Trigonal Al3VO7 from first principles

This crystal was modelled from Ga3VO7 (R3m; itself a constructed crystal) by replacing Ga by Al.

HSE06: hybrid DFT (VASP), gave the structure
G0W0@r2SCAN: many-body GW (VASP), at the HSE06 geometry
r2SCAN: meta-GGA DFT (VASP), relaxed for itself

Computing times, on virtual CPUs of a shared AMD EPYC server
Method | k-points | One run
HSE06 (VASP) | 3×3×3 | 4.7 min on 8 CPUs
r2SCAN (VASP) | 5×5×5 | 1.9 min on 1 CPU
SCAN (VASP) | 5×5×5 | 2.8 min on 1 CPU
SCAN+rVV10 (VASP) | 5×5×5 | 2.4 min on 1 CPU
r2SCAN50 (VASP) | 3×3×3 | 2.8 min on 8 CPUs
G0W0@r2SCAN (VASP) | 4×4×4 | 16 min on 16 CPUs
RPA@r2SCAN (VASP) | n/a | 89 min on 16 CPUs
G0W0+BSE (VASP) | 5×5×5 | 8.8 min on 16 CPUs
One run is the wall time to compute the 11-atom cell from scratch, at fixed geometry with those k-points, plus any analysis of its bands, orbitals and charges, which differs between methods. Semilocal runs correct the energies, forces and stresses of HSE06 (VASP) for a coarse k-mesh, and a single run's time leaves them out. The time of a method with +BSE in its name includes its semilocal bands and screening, but not the run whose gap it borrows. The RPA's time for a cell covers about twenty starts of its program, on the primitive cell and several k-meshes, which count as one run.

The G0W0@r2SCAN gap is rough, as its basis and k-mesh aren't fully converged. The HSE06 k-mesh is coarse, which can put its gap about 0.05 eV off.

The crystal is trigonal (R3m). Its primitive cell in extended XYZ format, in Å:
11
Lattice="3.9256 2.2664 2.2501 -3.9256 2.2664 2.2501 0 -4.5329 2.2501" pbc="T T T"
O 0 0 0.965
O 0 -2.757 1.509
O -2.388 1.379 1.509
O 2.388 1.379 1.509
O 0 1.559 3.291
O 1.35 -0.779 3.291
O -1.35 -0.779 3.291
V 0 0 2.765
Al 0 2.864 4.493
Al 2.481 -1.432 4.493
Al -2.481 -1.432 4.493

Property | HSE06 | G0W0@r2SCAN | r2SCAN
Band gap (eV) | 5.01 | 6.28 | 3.58
Formation energy (eV/atom) | −2.908 | n/a | −3.056
Volume per atom (Å³) | 10.92 | n/a | 10.93
Harmonic-mean hole mass (m_e) | 1.94 | n/a | 2.05

In HSE06 the gap is nearly direct. r2SCAN50 typically makes a semiconductor's gap 2.2 eV too wide. The hybrid r2SCAN50 in the program VASP disagrees on the band gap, giving 8.49 eV. QSGW in the program VASP has no result, as its cycles of GW didn't settle. Excitons were added by the Bethe-Salpeter equation (G0W0+BSE, in VASP), on PBEsol bands moved rigidly to the gap of G0W0@r2SCAN. In tests, such excitons' binding energies lay up to 35% above those of published calculations. The ions are held still. In a polar crystal their screening weakens the real binding, at times severalfold if it is well under 1 eV. The equation's k-mesh and limited bands can put its refractive index 5% off, or 10% near the absorption edge. Too narrow a borrowed gap puts the excitons too low by as much, and an index too high. In G0W0+BSE, the lowest direct exciton's binding energy is 1.99 eV, the lowest bright exciton's energy is 4.74 eV and the mean refractive index at 589 nm is 1.84. The binding energy counts from the smallest direct gap, and that exciton is dark or weak.

At 0 K, the machine-learned potential PET-MAD-S 1.6 finds it unstable, with imaginary vibration at the zone centre (down to 55i cm⁻¹). The RPA's numerical error is about 5 meV per atom in a crystal with a clear gap and 15 in one without, or at times three times that, so it doesn't resolve smaller differences. In RPA@r2SCAN (VASP), at the HSE06 geometry, this crystal's formation energy from the elements is −2.987 eV/atom.